Relaxed structures: R-3m CaGa2As2(20-25) on Fd-3m Ge(111)

1 cell of CaGa2As2(20-25) on 5 of Ge(111), with [1-210] along [10-1]; the film is strained by +0.6% and −1.3% in the plane and +0.3% along its normal. The learned potential PET-MAD placed the film on the substrate, for up to three pairs of terminations. DFT then relaxed up to 6 Å on each side of the interface, with the rest of the substrate held and the rest of the film rigid, and the same atoms of each slab alone.

The interface (28 As, 14 Ca, 28 Ga, 70 Ge and 5 H atoms), relaxed in r2SCAN+rVV10:
145
Lattice="4.0008 0 0 -2.0004 17.324 0 0 0 60.48" pbc="T T F"
H 2.011 1.156 7.363
H 0.011 4.621 7.363
H 2.011 8.085 7.363
H 0.01 11.55 7.363
H 2.011 15.015 7.363
Ge 2.009 1.157 8.905
Ge 0.009 4.622 8.905
Ge 2.009 8.086 8.905
Ge 0.009 11.551 8.905
Ge 2.009 15.016 8.905
Ge 0.008 2.312 9.684
Ge 2.008 5.776 9.684
Ge 0.008 9.241 9.684
Ge 2.008 12.706 9.684
Ge 0.008 16.171 9.684
Ge 0.007 2.311 12.129
Ge 2.008 5.775 12.129
Ge 0.007 9.24 12.129
Ge 2.008 12.705 12.129
Ge 0.007 16.17 12.129
Ge 0.007 0.001 12.951
Ge 2.007 3.465 12.951
Ge 0.007 6.93 12.951
Ge 2.007 10.395 12.951
Ge 0.007 13.86 12.951
Ge 0 0 15.4
Ge 2 3.465 15.4
Ge 0 6.93 15.4
Ge 2 10.394 15.4
Ge 0 13.859 15.4
Ge 2 1.155 16.216
Ge 0 4.62 16.216
Ge 2 8.085 16.216
Ge 0 11.549 16.216
Ge 2 15.014 16.216
Ge 2 1.155 18.667
Ge 0 4.62 18.667
Ge 2 8.085 18.667
Ge 0 11.549 18.667
Ge 2 15.014 18.667
Ge 0 2.31 19.483
Ge 2 5.775 19.483
Ge 0 9.239 19.483
Ge 2 12.704 19.483
Ge 0 16.169 19.483
Ge 0 2.31 21.933
Ge 2 5.775 21.933
Ge 0 9.239 21.933
Ge 2 12.704 21.933
Ge 0 16.169 21.933
Ge 0 0 22.75
Ge 2 3.465 22.75
Ge 0 6.93 22.75
Ge 2 10.394 22.75
Ge 0 13.859 22.75
Ge -0.001 0.019 25.234
Ge 2.072 3.427 25.18
Ge 0.064 6.873 25.157
Ge 1.934 10.415 25.208
Ge -0.084 13.88 25.246
Ge 2.067 8.079 25.853
Ge 0.089 4.575 25.984
Ge 2.01 1.157 26.106
Ge -0.093 11.552 26.086
Ge 1.903 15.029 26.093
Ge 2.197 7.961 28.245
Ge 0.168 4.495 28.412
Ge 2.004 1.288 28.573
Ge -0.186 11.552 28.611
Ge 1.79 15.17 28.571
Ge 2.202 5.691 29.129
Ge 0.209 9.078 29.107
Ge 1.718 12.832 29.44
Ge -0.234 16.321 29.442
Ge 0.021 2.363 29.613
Ga 2.646 6.43 31.39
As 0.608 8.041 31.426
Ca -1.072 10.475 31.623
As 1.126 12.727 31.895
Ga -0.712 16.43 31.88
Ca 1.145 2.56 32.481
As 3.224 0.375 32.713
Ga -0.933 14.16 32.72
As 2.92 4.928 33.368
Ga 0.853 8.409 33.892
Ga 0.924 6.043 34.428
As -1.11 9.767 34.425
Ca 0.986 11.914 34.835
Ga 3.08 0.255 35.166
As -0.987 13.976 35.26
As 1.05 1.571 35.928
Ga 1.002 15.331 36.024
Ca 3.009 3.664 36.36
As 0.984 5.844 36.896
Ga -1.014 9.457 36.866
As 0.986 10.771 37.621
Ga 2.985 7.159 37.651
Ca -1.015 12.917 38.074
Ga 0.986 1.35 38.498
As 0.984 15.061 38.528
As 2.986 2.664 39.253
Ga -1.015 16.376 39.283
Ca 0.986 4.81 39.706
Ga 0.986 10.567 40.13
As 2.985 6.954 40.16
Ga 0.985 8.27 40.915
As -1.014 11.882 40.885
Ca 0.986 14.028 41.338
Ga 2.987 2.461 41.762
As -1.016 16.172 41.792
Ga 2.985 0.163 42.547
As 0.986 3.775 42.517
Ca 2.986 5.921 42.97
As 0.984 8.065 43.424
Ga -1.014 11.678 43.394
As 0.986 12.992 44.149
Ga -1.015 9.38 44.179
Ca -1.015 15.138 44.602
Ga 0.986 3.571 45.027
As 0.984 17.282 45.056
Ga 0.985 1.273 45.811
As 2.986 4.886 45.781
Ca 0.986 7.032 46.234
As -1.016 9.175 46.689
Ga 0.986 12.789 46.659
Ga 0.985 10.491 47.443
As -1.014 14.103 47.413
Ca 0.986 16.249 47.866
As 0.984 1.065 48.338
Ga 2.986 4.702 48.292
Ga 2.983 2.406 49.083
As 0.985 5.992 49.074
Ca 2.982 8.144 49.548
As 0.982 10.321 49.9
Ga -1.017 13.936 49.889
Ga -1.019 11.646 50.632
As 0.981 15.106 50.908
Ca 0.979 -0.001 51.109
As 2.977 2.193 51.641
Ga 0.981 6.118 51.691
Ga 0.976 3.65 51.905
As 2.982 7.342 52.45
Ca 0.979 9.537 52.71
Ga 0.975 13.368 53.031
As -1.025 11.792 53.127

The strained slab of R-3m CaGa2As2(20-25) alone (28 As, 14 Ca and 28 Ga atoms), relaxed in r2SCAN+rVV10:
70
Lattice="4.0008 0 0 -2.0004 17.324 0 0 0 35.84" pbc="T T F"
Ga 2.992 6.6 7.001
As 0.992 8.198 6.954
Ca -1.008 10.411 7.399
As 0.992 12.566 7.664
Ga -1.008 16.212 8.295
Ga -1.008 13.777 8.435
As 2.993 0.34 8.501
Ca 0.992 2.566 8.993
As 2.993 4.745 9.256
Ga 0.993 8.236 9.442
Ga 0.992 5.945 10.206
As -1.008 9.56 10.202
Ca 0.992 11.758 10.564
As -1.008 13.934 11.04
Ga 2.992 0.202 11.062
As 0.992 1.541 11.782
Ga 0.992 15.228 11.825
Ca 2.992 3.715 12.211
As 0.991 5.804 12.703
Ga -1.007 9.418 12.673
As 0.993 10.732 13.427
Ga 2.992 7.12 13.457
Ca -1.008 12.878 13.88
Ga 0.993 1.311 14.305
As 0.991 15.022 14.335
As 2.993 2.625 15.059
Ga -1.009 16.337 15.089
Ca 0.993 4.771 15.512
Ga 0.993 10.528 15.937
As 2.991 6.915 15.967
Ga 0.992 8.23 16.721
As -1.008 11.842 16.691
Ca 0.993 13.988 17.145
Ga 2.994 2.421 17.569
As -1.009 16.132 17.599
As 0.993 3.736 18.323
Ga 2.992 0.123 18.353
Ca 2.993 5.882 18.777
As 0.991 8.025 19.231
Ga -1.007 11.639 19.201
Ga -1.009 9.341 19.985
As 0.993 12.953 19.955
Ca -1.008 15.099 20.409
Ga 0.993 3.532 20.833
As 0.991 17.243 20.863
Ga 0.992 1.234 21.617
As 2.993 4.846 21.587
Ca 0.993 6.992 22.041
As -1.009 9.136 22.495
Ga 0.993 12.749 22.465
Ga 0.992 10.451 23.25
As -1.008 14.064 23.219
Ca 0.993 16.209 23.673
As 0.991 1.026 24.145
Ga 2.993 4.662 24.098
Ga 2.99 2.367 24.89
As 0.991 5.952 24.88
Ca 2.989 8.105 25.354
As 0.989 10.281 25.707
Ga -1.01 13.896 25.696
Ga -1.012 11.606 26.438
As 0.988 15.067 26.714
Ca -1.014 17.283 26.916
As 2.983 2.154 27.447
Ga 0.988 6.079 27.497
Ga 0.982 3.611 27.711
As 2.988 7.303 28.256
Ca 0.986 9.497 28.516
Ga 0.982 13.329 28.837
As -1.019 11.753 28.933
